Relaxed structures: Ti2SiAsTe2

In Ti2SiAsTe2, every Si atom was replaced by Ge or Sn. Each began in the structure of Ti2SiAsTe2, and the atoms and the lattice relaxed within its symmetry.

Ti2SiAsTe2 (P-4m2), relaxed in LDA (VASP):
{"group": "P-4m2", "cell": {"a": 3.56, "c": 9.295}, "sites": [["As", "1b", 0.5, 0.5, 0], ["Si", "1a", 0, 0, 0], ["Te", "2g", 0, 0.5, 0.6553], ["Ti", "2g", 0, 0.5, 0.2078]]}

Ti2SiAsTe2 (P-4m2), relaxed in SCAN+rVV10 (VASP):
{"group": "P-4m2", "cell": {"a": 3.595, "c": 9.679}, "sites": [["As", "1b", 0.5, 0.5, 0], ["Si", "1a", 0, 0, 0], ["Te", "2g", 0, 0.5, 0.6628], ["Ti", "2g", 0, 0.5, 0.2016]]}

Ti2GeAsTe2 (P-4m2), relaxed in rVV10 (our DFT code):
{"group": "P-4m2", "cell": {"a": 3.72, "c": 9.728}, "sites": [["As", "1b", 0.5, 0.5, 0], ["Ge", "1a", 0, 0, 0], ["Te", "2g", 0, 0.5, 0.6606], ["Ti", "2g", 0, 0.5, 0.2053]]}

Ti2GeAsTe2 (P-4m2), relaxed in LDA (VASP):
{"group": "P-4m2", "cell": {"a": 3.616, "c": 9.183}, "sites": [["As", "1b", 0.5, 0.5, 0], ["Ge", "1a", 0, 0, 0], ["Te", "2g", 0, 0.5, 0.653], ["Ti", "2g", 0, 0.5, 0.2119]]}

Ti2GeAsTe2 (P-4m2), relaxed in SCAN+rVV10 (VASP):
{"group": "P-4m2", "cell": {"a": 3.648, "c": 9.611}, "sites": [["As", "1b", 0.5, 0.5, 0], ["Ge", "1a", 0, 0, 0], ["Te", "2g", 0, 0.5, 0.6621], ["Ti", "2g", 0, 0.5, 0.204]]}

Ti2GeAsTe2 (P-4m2), relaxed in HSE06+D3(BJ) (our DFT code):
{"group": "P-4m2", "cell": {"a": 3.604, "c": 8.904}, "sites": [["As", "1b", 0.5, 0.5, 0], ["Ge", "1a", 0, 0, 0], ["Te", "2g", 0, 0.5, 0.6469], ["Ti", "2g", 0, 0.5, 0.217]]}

Ti2SnAsTe2 (P-4m2), relaxed in rVV10 (our DFT code):
{"group": "P-4m2", "cell": {"a": 4.006, "c": 8.284}, "sites": [["As", "1b", 0.5, 0.5, 0], ["Sn", "1a", 0, 0, 0], ["Te", "2g", 0, 0.5, 0.6242], ["Ti", "2g", 0, 0.5, 0.2557]]}

Ti2SnAsTe2 (P-4m2), relaxed in LDA (VASP):
{"group": "P-4m2", "cell": {"a": 3.87, "c": 8.04}, "sites": [["As", "1b", 0.5, 0.5, 0], ["Sn", "1a", 0, 0, 0], ["Te", "2g", 0, 0.5, 0.6227], ["Ti", "2g", 0, 0.5, 0.2556]]}

Ti2SnAsTe2 (P-4m2), relaxed in SCAN+rVV10 (VASP):
{"group": "P-4m2", "cell": {"a": 3.927, "c": 8.117}, "sites": [["As", "1b", 0.5, 0.5, 0], ["Sn", "1a", 0, 0, 0], ["Te", "2g", 0, 0.5, 0.6225], ["Ti", "2g", 0, 0.5, 0.2544]]}

Ti2SnAsTe2 (P-4m2), relaxed in HSE06+D3(BJ) (our DFT code):
{"group": "P-4m2", "cell": {"a": 3.853, "c": 7.92}, "sites": [["As", "1b", 0.5, 0.5, 0], ["Sn", "1a", 0, 0, 0], ["Te", "2g", 0, 0.5, 0.6234], ["Ti", "2g", 0, 0.5, 0.2557]]}

Ti2GeAsTe2 (P-4m2), held on the lattice of Ti2SiAsTe2, relaxed in r2SCAN+D3(BJ) (our DFT code):
{"group": "P-4m2", "cell": {"a": 3.585, "c": 9.654}, "sites": [["As", "1b", 0.5, 0.5, 0], ["Ge", "1a", 0, 0, 0], ["Te", "2g", 0, 0.5, 0.6596], ["Ti", "2g", 0, 0.5, 0.2046]]}

Ti2GeAsTe2 (P-4m2), held on the lattice of Ti2SiAsTe2, relaxed in rVV10 (our DFT code):
{"group": "P-4m2", "cell": {"a": 3.65, "c": 9.821}, "sites": [["As", "1b", 0.5, 0.5, 0], ["Ge", "1a", 0, 0, 0], ["Te", "2g", 0, 0.5, 0.6596], ["Ti", "2g", 0, 0.5, 0.2045]]}

Ti2GeAsTe2 (P-4m2), held on the lattice of Ti2SiAsTe2, relaxed in LDA (VASP):
{"group": "P-4m2", "cell": {"a": 3.56, "c": 9.295}, "sites": [["As", "1b", 0.5, 0.5, 0], ["Ge", "1a", 0, 0, 0], ["Te", "2g", 0, 0.5, 0.6531], ["Ti", "2g", 0, 0.5, 0.2103]]}

Ti2GeAsTe2 (P-4m2), held on the lattice of Ti2SiAsTe2, relaxed in SCAN+rVV10 (VASP):
{"group": "P-4m2", "cell": {"a": 3.595, "c": 9.678}, "sites": [["As", "1b", 0.5, 0.5, 0], ["Ge", "1a", 0, 0, 0], ["Te", "2g", 0, 0.5, 0.6612], ["Ti", "2g", 0, 0.5, 0.2033]]}

Ti2GeAsTe2 (P-4m2), held on the lattice of Ti2SiAsTe2, relaxed in HSE06+D3(BJ) (our DFT code):
{"group": "P-4m2", "cell": {"a": 3.541, "c": 9.028}, "sites": [["As", "1b", 0.5, 0.5, 0], ["Ge", "1a", 0, 0, 0], ["Te", "2g", 0, 0.5, 0.647], ["Ti", "2g", 0, 0.5, 0.215]]}
